Relaxed crystal structures

NiPtO4 (P4122), relaxed in r2SCAN+U:
{"group": "P4_122", "cell": {"a": 5.862, "c": 8.268}, "sites": [["Ni", "4a", 0, 0.2278, 0], ["Pt", "4b", 0.5, 0.227, 0], ["O", "8d", 0.2328, 0.0129, 0.9781], ["O", "8d", 0.2333, 0.4456, 0.9897]]}

NiPt2O6 (C2/c), relaxed in r2SCAN+U:
{"group": "C2/c", "cell": {"a": 10.315, "b": 17.939, "c": 10.325, "beta": 109.17}, "sites": [["Ni", "4d", 0.75, 0.25, 0], ["Ni", "4e", 0, 0.9079, 0.25], ["Ni", "8f", 0.2623, 0.3329, 0.2658], ["Pt", "8f", 0.2435, 0.0898, -0.0106], ["Pt", "4e", 0, 0.2607, 0.25], ["Pt", "4e", 0, 0.5822, 0.25], ["Pt", "8f", 0.2368, -0.0032, 0.2369], ["Pt", "8f", 0.2502, 0.1706, 0.2532], ["O", "8f", 0.8815, 0.9804, 0.1453], ["O", "8f", 0.851, 0.3262, 0.1219], ["O", "8f", 0.8684, 0.6577, 0.1324], ["O", "8f", 0.8679, 0.1862, 0.1282], ["O", "8f", 0.8596, 0.5127, 0.1223], ["O", "8f", 0.8721, 0.8377, 0.1498], ["O", "8f", 0.1182, 0.9096, 0.1418], ["O", "8f", 0.1446, 0.2602, 0.1588], ["O", "8f", 0.1421, 0.5803, 0.1544], ["O", "8f", 0.1439, 0.0879, 0.1283], ["O", "8f", 0.1623, 0.4098, 0.1536], ["O", "8f", 0.1481, 0.7529, 0.1223]]}

NiAu2O4 (I4/mmm), relaxed in r2SCAN+U:
{"group": "I4/mmm", "cell": {"a": 6.61, "c": 9.3}, "sites": [["Ni", "4c", 0, 0.5, 0], ["Au", "8f", 0.25, 0.25, 0.25], ["O", "16n", 0, 0.2924, 0.1342]]}

NiAu3O6 (R-3m), relaxed in r2SCAN+U:
{"group": "R-3m", "cell": {"a": 6.557, "c": 27.216}, "sites": [["Ni", "3a", 0, 0, 0], ["Ni", "3b", 0, 0, 0.5], ["Au", "18h", 0.1693, 0.3386, 0.0797], ["O", "18h", 0.8688, 0.7376, 0.0421], ["O", "18h", 0.4689, 0.9378, 0.1154]]}

Ni3Au6O14 (P1), relaxed in r2SCAN+U:
{"group": "P1", "cell": {"a": 10.81, "b": 10.811, "c": 10.821, "alpha": 105.14, "beta": 105.19, "gamma": 105.35}, "sites": [["Ni", "1a", 0, 0, 0], ["Ni", "1a", 0.0061, 0.5067, 0.4992], ["Ni", "1a", 0.1408, 0.0651, 0.2727], ["Ni", "1a", 0.2788, 0.6428, 0.5595], ["Ni", "1a", 0.4413, 0.2289, 0.8614], ["Ni", "1a", 0.4998, 0.5018, 0.9922], ["Ni", "1a", 0.5631, 0.7763, 0.1363], ["Ni", "1a", 0.733, 0.3701, 0.437], ["Ni", "1a", 0.8672, 0.9432, 0.728], ["Au", "1a", 0.0596, 0.7707, 0.1276], ["Au", "1a", 0.131, 0.5658, 0.2698], ["Au", "1a", 0.1527, 0.0817, 0.7945], ["Au", "1a", 0.2163, 0.3592, 0.4207], ["Au", "1a", 0.2723, 0.628, 0.0576], ["Au", "1a", 0.2934, 0.1489, 0.5684], ["Au", "1a", 0.3613, 0.9345, 0.7124], ["Au", "1a", 0.4225, 0.704, 0.8463], ["Au", "1a", 0.4399, 0.2262, 0.3614], ["Au", "1a", 0.5742, 0.792, 0.6427], ["Au", "1a", 0.5838, 0.3007, 0.1481], ["Au", "1a", 0.6486, 0.0765, 0.2913], ["Au", "1a", 0.7186, 0.8683, 0.4356], ["Au", "1a", 0.7305, 0.3758, 0.9337], ["Au", "1a", 0.8004, 0.6554, 0.5788], ["Au", "1a", 0.8524, 0.9206, 0.2075], ["Au", "1a", 0.8771, 0.4405, 0.7258], ["Au", "1a", 0.9404, 0.2323, 0.8732], ["O", "1a", 0.0203, 0.3926, 0.8302], ["O", "1a", 0.0223, 0.8864, 0.2799], ["O", "1a", 0.0284, 0.9367, 0.8348], ["O", "1a", 0.1106, 0.6711, 0.983], ["O", "1a", 0.1136, 0.6436, 0.4549], ["O", "1a", 0.1346, 0.9535, 0.1067], ["O", "1a", 0.142, 0.1797, 0.4428], ["O", "1a", 0.1717, 0.4812, 0.5645], ["O", "1a", 0.1722, 0.4849, 0.1099], ["O", "1a", 0.2664, 0.25, 0.2762], ["O", "1a", 0.2739, 0.2283, 0.7506], ["O", "1a", 0.2763, 0.7518, 0.7256], ["O", "1a", 0.288, 0.5386, 0.3979], ["O", "1a", 0.3184, 0.0721, 0.3915], ["O", "1a", 0.3327, 0.059, 0.8666], ["O", "1a", 0.3939, 0.8114, 0.5601], ["O", "1a", 0.3959, 0.7788, 0.02], ["O", "1a", 0.4366, 0.3374, 0.0224], ["O", "1a", 0.4445, 0.116, 0.6951], ["O", "1a", 0.4464, 0.6349, 0.6652], ["O", "1a", 0.4556, 0.6066, 0.1281], ["O", "1a", 0.5448, 0.3926, 0.8577], ["O", "1a", 0.5663, 0.3782, 0.3298], ["O", "1a", 0.5667, 0.6586, 0.9576], ["O", "1a", 0.5668, 0.9056, 0.3227], ["O", "1a", 0.6037, 0.2232, 0.9688], ["O", "1a", 0.6216, 0.2065, 0.4436], ["O", "1a", 0.6724, 0.9479, 0.1377], ["O", "1a", 0.7018, 0.9491, 0.6186], ["O", "1a", 0.7256, 0.4759, 0.5993], ["O", "1a", 0.7313, 0.2587, 0.2698], ["O", "1a", 0.7324, 0.7789, 0.2574], ["O", "1a", 0.7557, 0.7748, 0.7258], ["O", "1a", 0.8344, 0.5195, 0.8858], ["O", "1a", 0.8412, 0.5333, 0.4334], ["O", "1a", 0.8657, 0.0472, 0.8928], ["O", "1a", 0.8735, 0.8368, 0.5596], ["O", "1a", 0.8917, 0.3359, 0.0156], ["O", "1a", 0.8981, 0.3685, 0.5416], ["O", "1a", 0.9711, 0.0639, 0.1632], ["O", "1a", 0.9747, 0.1053, 0.7215], ["O", "1a", 0.9822, 0.6068, 0.1666]]}

Ni3Au6O14 (R-3), no spin, relaxed in r2SCAN+U:
{"group": "R-3", "cell": {"a": 17.24, "c": 12.866}, "sites": [["Ni", "18f", 0.2396, 0.1878, 0.3255], ["Ni", "9d", 0.5, 0, 0.5], ["Au", "18f", 0.1187, 0.0901, 0.1584], ["Au", "18f", 0.3586, 0.2887, 0.4943], ["Au", "18f", 0.5959, 0.4766, 0.835], ["O", "18f", 0.2558, 0.2841, 0.4157], ["O", "18f", 0.144, 0.1139, 0.4193], ["O", "18f", 0.3135, 0.1704, 0.4205], ["O", "18f", 0.2256, 0.0972, 0.2366], ["O", "18f", 0.3328, 0.2608, 0.2361], ["O", "18f", 0.1654, 0.2073, 0.2384], ["O", "18f", 0.0248, 0.1048, 0.0939]]}

BiNi2Au5O12 (Cm), relaxed in r2SCAN+U:
{"group": "Cm", "cell": {"a": 10.916, "b": 6.512, "c": 10.511, "beta": 111.66}, "sites": [["Bi", "2a", 0.0065, 0, 0.0041], ["Ni", "2a", 0.4836, 0, 0.487], ["Ni", "2a", 0.2508, 0, 0.2502], ["Au", "2a", 0.7389, 0, 0.739], ["Au", "4b", 0.994, 0.2549, 0.2507], ["Au", "4b", 0.9918, 0.254, 0.738], ["O", "2a", 0.9003, 0, 0.1444], ["O", "2a", 0.0881, 0, 0.8389], ["O", "4b", 0.1262, 0.2059, 0.1548], ["O", "4b", 0.8737, 0.2115, 0.8465], ["O", "2a", 0.3982, 0, 0.6386], ["O", "2a", 0.5852, 0, 0.3537], ["O", "4b", 0.6069, 0.2043, 0.6333], ["O", "4b", 0.3694, 0.1965, 0.3441]]}

NiAu3O6 (P3121), relaxed in r2SCAN+U:
{"group": "P3_121", "cell": {"a": 6.549, "c": 13.5}, "sites": [["Ni", "3a", 0.3413, 0, "1/3"], ["Au", "3b", 0.8081, 0, "5/6"], ["Au", "6c", 0.6847, 0.1875, 0.4988], ["O", "6c", 0.4917, 0.2961, 0.427], ["O", "6c", 0.0894, 0.8891, 0.4261], ["O", "6c", 0.4848, 0.8883, 0.4249]]}

NiAu3O6 (C2/c), relaxed in r2SCAN+U:
{"group": "C2/c", "cell": {"a": 11.33, "b": 6.556, "c": 9.721, "beta": 112.23}, "sites": [["Ni", "4d", 0.25, 0.25, 0.5], ["Au", "4e", 0, 0.227, 0.25], ["Au", "8f", 0.2491, 0.0173, 0.7523], ["O", "8f", 0.1336, 0.0255, 0.3602], ["O", "8f", 0.1363, 0.4296, 0.3606], ["O", "8f", 0.1648, 0.2678, 0.6377]]}

NiPt2O6 (C2/c), relaxed in r2SCANh:
{"group": "C2/c", "cell": {"a": 10.26, "b": 17.854, "c": 10.271, "beta": 109.13}, "sites": [["Ni", "4d", 0.75, 0.25, 0], ["Ni", "4e", 0, 0.9076, 0.25], ["Ni", "8f", 0.2628, 0.3328, 0.2662], ["Pt", "8f", 0.2435, 0.0899, -0.0107], ["Pt", "4e", 0, 0.2607, 0.25], ["Pt", "4e", 0, 0.582, 0.25], ["Pt", "8f", 0.2366, -0.0032, 0.2366], ["Pt", "8f", 0.2504, 0.1706, 0.2533], ["O", "8f", 0.882, 0.98, 0.1457], ["O", "8f", 0.85, 0.3261, 0.1214], ["O", "8f", 0.8687, 0.6576, 0.1326], ["O", "8f", 0.8679, 0.1865, 0.128], ["O", "8f", 0.8594, 0.5128, 0.1219], ["O", "8f", 0.8723, 0.8375, 0.1505], ["O", "8f", 0.1176, 0.9092, 0.1418], ["O", "8f", 0.1454, 0.2604, 0.1594], ["O", "8f", 0.1424, 0.58, 0.1547], ["O", "8f", 0.144, 0.088, 0.1283], ["O", "8f", 0.1629, 0.4095, 0.1546], ["O", "8f", 0.1481, 0.7529, 0.1219]]}
